Relaxed structures from a DFT study of these cases:
- H2 adsorbed on a full inhibitor layer of iodoethane (bound by EtI → C2H5* + I*; 2.7 per nm²) on bare Cu(111)
- the reaction C2H5* + H2 → C2H6 + H* at a full inhibitor layer of iodoethane (bound by EtI → C2H5* + I*; 2.7 per nm²) on bare Cu(111)

They can include metastable forms and reference structures, such as a clean host or a free molecule. Learned potentials proposed many of the starting structures, and made any amorphous part.

A slab (C8Cu108H22I4), relaxed in r2SCAN+rVV10 with the first 54 atoms held:
142
Lattice="13.0813 0 0 -6.5407 11.3288 0 0 0 25" pbc="T T F"
Cu 2.907 0 6
Cu 7.267 0 6
Cu 11.628 0 6
Cu 0.727 1.259 6
Cu 5.087 1.259 6
Cu 9.448 1.259 6
Cu -1.454 2.518 6
Cu 2.907 2.518 6
Cu 7.267 2.518 6
Cu 0.727 3.776 6
Cu 5.087 3.776 6
Cu 9.448 3.776 6
Cu -1.454 5.035 6
Cu 2.907 5.035 6
Cu 7.267 5.035 6
Cu -3.634 6.294 6
Cu 0.727 6.294 6
Cu 5.087 6.294 6
Cu -1.454 7.553 6
Cu 2.907 7.553 6
Cu 7.267 7.553 6
Cu -3.634 8.811 6
Cu 0.727 8.811 6
Cu 5.087 8.811 6
Cu -5.814 10.07 6
Cu -1.453 10.07 6
Cu 2.907 10.07 6
Cu 1.454 0 8.056
Cu 5.814 0 8.056
Cu 10.174 0 8.056
Cu -0.727 1.259 8.056
Cu 3.634 1.259 8.056
Cu 7.994 1.259 8.056
Cu 1.454 2.518 8.056
Cu 5.814 2.518 8.056
Cu 10.174 2.518 8.056
Cu -0.727 3.776 8.056
Cu 3.634 3.776 8.056
Cu 7.994 3.776 8.056
Cu -2.907 5.035 8.056
Cu 1.454 5.035 8.056
Cu 5.814 5.035 8.056
Cu -0.727 6.294 8.056
Cu 3.634 6.294 8.056
Cu 7.994 6.294 8.056
Cu -2.907 7.553 8.056
Cu 1.454 7.553 8.056
Cu 5.814 7.553 8.056
Cu -5.087 8.811 8.056
Cu -0.727 8.811 8.056
Cu 3.634 8.811 8.056
Cu -2.907 10.07 8.056
Cu 1.454 10.07 8.056
Cu 5.814 10.07 8.056
Cu 10.896 1.246 10.076
Cu 2.199 1.26 10.131
Cu 6.537 1.257 10.097
Cu -0.005 2.508 10.054
Cu 4.359 2.492 10.104
Cu 8.723 2.49 10.115
Cu 2.174 3.766 10.077
Cu 6.516 3.764 10.119
Cu 10.882 3.785 10.116
Cu -0.014 5.046 10.116
Cu 4.357 5.031 10.104
Cu 8.714 5.023 10.099
Cu -2.187 6.285 10.075
Cu 2.183 6.27 10.116
Cu 6.544 6.272 10.099
Cu -0.006 7.542 10.101
Cu 4.348 7.545 10.1
Cu 8.718 7.544 10.146
Cu -2.188 8.798 10.148
Cu 2.186 8.817 10.118
Cu 6.547 8.8 10.1
Cu -0.002 10.047 10.097
Cu 4.367 10.046 10.105
Cu -4.369 10.064 10.073
Cu -2.193 11.308 10.099
Cu 2.166 11.318 10.106
Cu 6.513 11.303 10.132
Cu 5.061 1.234 12.122
Cu 0.694 1.293 12.077
Cu -1.437 2.533 12.07
Cu 7.25 2.48 12.134
Cu 9.464 3.738 12.146
Cu 0.683 3.761 12.071
Cu 7.26 5.017 12.139
Cu -3.615 6.286 12.142
Cu 0.736 6.251 12.15
Cu 5.077 6.258 12.104
Cu -1.471 7.521 12.148
Cu 2.93 7.54 12.133
Cu 7.29 7.521 12.146
Cu 0.731 8.8 12.135
Cu 5.109 8.809 12.126
Cu -1.451 10.025 12.144
Cu 0.746 11.311 12.103
Cu 11.605 0.012 12.212
Cu 9.491 1.237 12.156
Cu 2.887 2.537 12.208
Cu 5.047 3.734 12.156
Cu 2.886 4.978 12.159
Cu -1.482 5.065 12.2
Cu -3.685 8.878 12.195
Cu -5.814 10.085 12.154
Cu 2.95 10.072 12.158
Cu -3.661 11.325 12.151
C 10.148 0.021 13.917
C 3.591 3.804 13.918
C -2.072 6.098 13.938
C -4.39 10.106 13.908
H 9.436 0.835 14.152
H 4.66 3.816 14.199
H 3.259 4.83 14.166
H -3.141 6.204 14.186
H -1.633 7.079 14.19
H -5.46 10.23 14.159
H 3.046 10.441 14.202
H -3.959 11.094 14.16
I 5.901 0.006 14.364
I 7.983 3.722 14.391
I 1.486 7.545 14.394
I 5.752 7.455 14.37
H 11.906 1.077 14.699
H 1.785 2.826 14.689
H 3.236 1.82 14.779
H -1.92 4.072 14.762
H -0.392 4.958 14.766
H -4.254 8.099 14.772
H -2.721 8.984 14.775
H 5.483 10.645 14.805
C 11.336 0.161 14.879
C 2.864 2.843 14.868
C -1.472 5.059 14.899
C -3.802 9.085 14.89
H 10.976 0.193 15.914
H 3.024 3.153 15.907
H -1.652 5.363 15.937
H -3.989 9.407 15.921
H 5.204 4.742 16.792
H 5.308 4.022 16.946

A slab (C8Cu108H22I4), relaxed in r2SCAN+rVV10 with the first 54 atoms held:
142
Lattice="13.0813 0 0 -6.5407 11.3288 0 0 0 25" pbc="T T F"
Cu 2.907 0 6
Cu 7.267 0 6
Cu 11.628 0 6
Cu 0.727 1.259 6
Cu 5.087 1.259 6
Cu 9.448 1.259 6
Cu -1.454 2.518 6
Cu 2.907 2.518 6
Cu 7.267 2.518 6
Cu 0.727 3.776 6
Cu 5.087 3.776 6
Cu 9.448 3.776 6
Cu -1.454 5.035 6
Cu 2.907 5.035 6
Cu 7.267 5.035 6
Cu -3.634 6.294 6
Cu 0.727 6.294 6
Cu 5.087 6.294 6
Cu -1.454 7.553 6
Cu 2.907 7.553 6
Cu 7.267 7.553 6
Cu -3.634 8.811 6
Cu 0.727 8.811 6
Cu 5.087 8.811 6
Cu -5.814 10.07 6
Cu -1.453 10.07 6
Cu 2.907 10.07 6
Cu 1.454 0 8.056
Cu 5.814 0 8.056
Cu 10.174 0 8.056
Cu -0.727 1.259 8.056
Cu 3.634 1.259 8.056
Cu 7.994 1.259 8.056
Cu 1.454 2.518 8.056
Cu 5.814 2.518 8.056
Cu 10.174 2.518 8.056
Cu -0.727 3.776 8.056
Cu 3.634 3.776 8.056
Cu 7.994 3.776 8.056
Cu -2.907 5.035 8.056
Cu 1.454 5.035 8.056
Cu 5.814 5.035 8.056
Cu -0.727 6.294 8.056
Cu 3.634 6.294 8.056
Cu 7.994 6.294 8.056
Cu -2.907 7.553 8.056
Cu 1.454 7.553 8.056
Cu 5.814 7.553 8.056
Cu -5.087 8.811 8.056
Cu -0.727 8.811 8.056
Cu 3.634 8.811 8.056
Cu -2.907 10.07 8.056
Cu 1.454 10.07 8.056
Cu 5.814 10.07 8.056
Cu 10.897 1.243 10.069
Cu 2.203 1.261 10.128
Cu 6.541 1.255 10.095
Cu 0.001 2.522 10.072
Cu 4.366 2.491 10.1
Cu 8.726 2.489 10.113
Cu 2.161 3.761 10.102
Cu 6.517 3.763 10.118
Cu 10.883 3.79 10.12
Cu -0.011 5.033 10.148
Cu 4.361 5.027 10.1
Cu 8.713 5.024 10.099
Cu -2.187 6.289 10.071
Cu 2.181 6.272 10.108
Cu 6.544 6.273 10.097
Cu -0.007 7.543 10.1
Cu 4.348 7.544 10.099
Cu 8.717 7.547 10.142
Cu -2.19 8.799 10.144
Cu 2.186 8.815 10.123
Cu 6.546 8.802 10.099
Cu -0.001 10.045 10.093
Cu 4.369 10.044 10.103
Cu -4.37 10.068 10.072
Cu -2.19 11.309 10.1
Cu 2.171 11.316 10.101
Cu 6.513 11.303 10.123
Cu 5.083 1.217 12.126
Cu 0.7 1.282 12.062
Cu -1.456 2.527 12.056
Cu 7.254 2.477 12.13
Cu 9.454 3.739 12.146
Cu 2.894 4.992 12.128
Cu 7.257 5.016 12.136
Cu -3.632 6.295 12.132
Cu 0.733 6.273 12.141
Cu 5.077 6.257 12.102
Cu -1.473 7.528 12.144
Cu 2.932 7.541 12.136
Cu 7.284 7.526 12.141
Cu 0.735 8.801 12.143
Cu 5.11 8.808 12.126
Cu -1.45 10.021 12.139
Cu 0.76 11.307 12.091
Cu 11.608 0.012 12.209
Cu 9.491 1.236 12.154
Cu 2.925 2.521 12.204
Cu 5.053 3.726 12.163
Cu 0.674 3.759 12.168
Cu -1.512 5.085 12.21
Cu -3.689 8.886 12.192
Cu -5.814 10.086 12.151
Cu 2.957 10.07 12.157
Cu -3.652 11.324 12.15
C 10.155 0.008 13.917
C 3.676 3.733 13.915
C -2.189 6.179 13.913
C -4.391 10.148 13.908
H 0.544 3.412 13.974
H 0.827 4.14 13.978
H -3.275 6.306 14.093
H -5.462 10.288 14.148
H -3.951 11.135 14.148
H 9.444 0.823 14.151
H 4.726 3.966 14.173
H 3.156 4.679 14.155
H -1.767 7.168 14.165
H 3.049 10.429 14.197
I 7.951 3.695 14.397
I 5.765 7.449 14.37
I 1.505 7.477 14.408
I -0.533 11.187 14.365
H 11.911 1.058 14.708
H 2.214 2.254 14.682
H -1.921 4.154 14.744
H -4.284 8.155 14.805
H -2.745 9.031 14.816
H 5.485 10.625 14.807
C 11.339 0.142 14.883
H 3.9 1.817 14.922
C 3.205 2.657 14.906
C -3.826 9.139 14.913
C -1.676 5.194 14.973
H -0.596 5.276 15.084
H 10.976 0.171 15.918
H 3.16 3.073 15.92
H -2.124 5.427 15.945
H -4.027 9.478 15.936

A slab (C8Cu108H20I4), relaxed in r2SCAN+rVV10 with the first 54 atoms held:
140
Lattice="13.0813 0 0 -6.5407 11.3288 0 0 0 25" pbc="T T F"
Cu 2.907 0 6
Cu 7.267 0 6
Cu 11.628 0 6
Cu 0.727 1.259 6
Cu 5.087 1.259 6
Cu 9.448 1.259 6
Cu -1.454 2.518 6
Cu 2.907 2.518 6
Cu 7.267 2.518 6
Cu 0.727 3.776 6
Cu 5.087 3.776 6
Cu 9.448 3.776 6
Cu -1.454 5.035 6
Cu 2.907 5.035 6
Cu 7.267 5.035 6
Cu -3.634 6.294 6
Cu 0.727 6.294 6
Cu 5.087 6.294 6
Cu -1.454 7.553 6
Cu 2.907 7.553 6
Cu 7.267 7.553 6
Cu -3.634 8.811 6
Cu 0.727 8.811 6
Cu 5.087 8.811 6
Cu -5.814 10.07 6
Cu -1.453 10.07 6
Cu 2.907 10.07 6
Cu 1.454 0 8.056
Cu 5.814 0 8.056
Cu 10.174 0 8.056
Cu -0.727 1.259 8.056
Cu 3.634 1.259 8.056
Cu 7.994 1.259 8.056
Cu 1.454 2.518 8.056
Cu 5.814 2.518 8.056
Cu 10.174 2.518 8.056
Cu -0.727 3.776 8.056
Cu 3.634 3.776 8.056
Cu 7.994 3.776 8.056
Cu -2.907 5.035 8.056
Cu 1.454 5.035 8.056
Cu 5.814 5.035 8.056
Cu -0.727 6.294 8.056
Cu 3.634 6.294 8.056
Cu 7.994 6.294 8.056
Cu -2.907 7.553 8.056
Cu 1.454 7.553 8.056
Cu 5.814 7.553 8.056
Cu -5.087 8.811 8.056
Cu -0.727 8.811 8.056
Cu 3.634 8.811 8.056
Cu -2.907 10.07 8.056
Cu 1.454 10.07 8.056
Cu 5.814 10.07 8.056
Cu 10.896 1.247 10.076
Cu 2.2 1.26 10.131
Cu 6.538 1.257 10.098
Cu -0.005 2.508 10.054
Cu 4.359 2.491 10.105
Cu 8.723 2.491 10.115
Cu 2.174 3.765 10.077
Cu 6.516 3.764 10.12
Cu 10.882 3.786 10.117
Cu -0.014 5.046 10.117
Cu 4.358 5.032 10.104
Cu 8.714 5.023 10.1
Cu -2.187 6.286 10.074
Cu 2.184 6.271 10.115
Cu 6.545 6.273 10.099
Cu -0.005 7.542 10.102
Cu 4.348 7.546 10.099
Cu 8.718 7.544 10.145
Cu -2.188 8.798 10.147
Cu 2.187 8.818 10.119
Cu 6.548 8.801 10.1
Cu -0.001 10.047 10.097
Cu 4.368 10.047 10.105
Cu -4.368 10.065 10.073
Cu -2.192 11.308 10.099
Cu 2.166 11.318 10.105
Cu 6.514 11.304 10.132
Cu 5.062 1.233 12.124
Cu 0.695 1.295 12.078
Cu -1.437 2.534 12.071
Cu 7.25 2.481 12.134
Cu 9.463 3.739 12.147
Cu 0.683 3.76 12.072
Cu 7.26 5.017 12.139
Cu -3.614 6.287 12.142
Cu 5.078 6.259 12.102
Cu -1.471 7.521 12.147
Cu 2.932 7.541 12.133
Cu 7.291 7.522 12.146
Cu 0.732 8.8 12.138
Cu 5.111 8.811 12.126
Cu -1.451 10.023 12.143
Cu 0.747 11.311 12.101
Cu 11.607 0.013 12.21
Cu 9.492 1.238 12.156
Cu 2.889 2.537 12.208
Cu 5.046 3.734 12.158
Cu 2.886 4.979 12.156
Cu -1.482 5.065 12.201
Cu 0.736 6.251 12.15
Cu -3.684 8.878 12.193
Cu -5.812 10.087 12.155
Cu 2.951 10.073 12.159
Cu -3.661 11.325 12.153
C 10.143 0.022 13.916
C 3.603 3.813 13.917
C -2.078 6.102 13.938
C -4.394 10.121 13.91
H 9.43 0.836 14.151
H 4.672 3.847 14.196
H 3.252 4.834 14.159
H -3.148 6.211 14.184
H -1.637 7.08 14.192
H -5.464 10.244 14.16
H 3.041 10.442 14.201
H -3.964 11.108 14.162
I 7.971 3.721 14.396
I 1.492 7.534 14.395
I 5.754 7.456 14.367
I -0.632 11.318 14.362
H 11.9 1.08 14.696
H 1.82 2.789 14.689
H 3.304 1.835 14.809
H -1.929 4.073 14.757
H -0.402 4.96 14.771
H -4.262 8.113 14.771
H -2.727 8.995 14.773
H 5.478 10.647 14.803
C 11.331 0.163 14.877
C 2.896 2.846 14.877
C -1.482 5.06 14.899
C -3.807 9.098 14.889
H 10.971 0.197 15.913
H 3.034 3.18 15.912
H -1.667 5.362 15.937
H -3.993 9.419 15.921

A slab (C6Cu108H16I4), relaxed in r2SCAN+rVV10 with the first 54 atoms held:
134
Lattice="13.0813 0 0 -6.5407 11.3288 0 0 0 25" pbc="T T F"
Cu 2.907 0 6
Cu 7.267 0 6
Cu 11.628 0 6
Cu 0.727 1.259 6
Cu 5.087 1.259 6
Cu 9.448 1.259 6
Cu -1.454 2.518 6
Cu 2.907 2.518 6
Cu 7.267 2.518 6
Cu 0.727 3.776 6
Cu 5.087 3.776 6
Cu 9.448 3.776 6
Cu -1.454 5.035 6
Cu 2.907 5.035 6
Cu 7.267 5.035 6
Cu -3.634 6.294 6
Cu 0.727 6.294 6
Cu 5.087 6.294 6
Cu -1.454 7.553 6
Cu 2.907 7.553 6
Cu 7.267 7.553 6
Cu -3.634 8.811 6
Cu 0.727 8.811 6
Cu 5.087 8.811 6
Cu -5.814 10.07 6
Cu -1.453 10.07 6
Cu 2.907 10.07 6
Cu 1.454 0 8.056
Cu 5.814 0 8.056
Cu 10.174 0 8.056
Cu -0.727 1.259 8.056
Cu 3.634 1.259 8.056
Cu 7.994 1.259 8.056
Cu 1.454 2.518 8.056
Cu 5.814 2.518 8.056
Cu 10.174 2.518 8.056
Cu -0.727 3.776 8.056
Cu 3.634 3.776 8.056
Cu 7.994 3.776 8.056
Cu -2.907 5.035 8.056
Cu 1.454 5.035 8.056
Cu 5.814 5.035 8.056
Cu -0.727 6.294 8.056
Cu 3.634 6.294 8.056
Cu 7.994 6.294 8.056
Cu -2.907 7.553 8.056
Cu 1.454 7.553 8.056
Cu 5.814 7.553 8.056
Cu -5.087 8.811 8.056
Cu -0.727 8.811 8.056
Cu 3.634 8.811 8.056
Cu -2.907 10.07 8.056
Cu 1.454 10.07 8.056
Cu 5.814 10.07 8.056
Cu 2.182 1.229 10.094
Cu 10.893 1.243 10.074
Cu 6.532 1.257 10.102
Cu -0.007 2.508 10.054
Cu 4.339 2.489 10.118
Cu 8.718 2.487 10.119
Cu 2.17 3.766 10.067
Cu 6.537 3.764 10.091
Cu 10.879 3.788 10.115
Cu -0.004 5.021 10.148
Cu 4.36 5.037 10.098
Cu 8.712 5.025 10.104
Cu -2.186 6.284 10.074
Cu 2.17 6.291 10.09
Cu 6.538 6.272 10.108
Cu -0.009 7.539 10.104
Cu 4.35 7.544 10.109
Cu 8.714 7.545 10.146
Cu -2.186 8.795 10.149
Cu 2.185 8.814 10.125
Cu 6.546 8.802 10.096
Cu -0.004 10.045 10.099
Cu 4.367 10.044 10.104
Cu -4.369 10.058 10.075
Cu -2.191 11.31 10.106
Cu 2.163 11.316 10.106
Cu 6.516 11.321 10.16
Cu 0.693 1.292 12.127
Cu -1.453 2.538 12.053
Cu 7.241 2.488 12.138
Cu 9.453 3.743 12.15
Cu 5.05 3.754 12.099
Cu 2.905 5.004 12.091
Cu 7.255 5.018 12.143
Cu 5.061 6.232 12.144
Cu -3.613 6.286 12.141
Cu 2.932 7.54 12.141
Cu 7.285 7.519 12.145
Cu 0.732 8.797 12.141
Cu 5.109 8.808 12.126
Cu -1.448 10.026 12.145
Cu -3.653 11.299 12.147
Cu 0.734 11.315 12.103
Cu 11.599 0.013 12.209
Cu 9.483 1.238 12.157
Cu 5.036 1.273 12.151
Cu 2.872 2.511 12.164
Cu 0.72 3.759 12.158
Cu -1.476 5.061 12.198
Cu 0.746 6.251 12.152
Cu -1.471 7.518 12.156
Cu -3.686 8.868 12.196
Cu -5.815 10.08 12.155
Cu 2.946 10.075 12.158
H 1.416 2.492 13.113
C 10.132 0.026 13.911
C -2.086 6.136 13.922
C -4.381 10.141 13.907
H 9.416 0.837 14.149
H -5.455 10.262 14.147
H -3.155 6.241 14.175
H -1.645 7.111 14.191
H 3.036 10.444 14.201
H -3.956 11.131 14.161
I 5.891 0.009 14.353
I 7.955 3.728 14.395
I 1.501 7.528 14.393
I 5.766 7.48 14.366
H 11.892 1.094 14.676
H -1.94 4.095 14.715
H -0.41 4.977 14.738
H -4.25 8.133 14.768
H -2.721 9.023 14.792
H 5.476 10.663 14.789
C 11.326 0.177 14.863
C -1.489 5.079 14.866
C -3.803 9.12 14.894
H 10.973 0.213 15.901
H -1.672 5.367 15.909
H -4.006 9.439 15.923
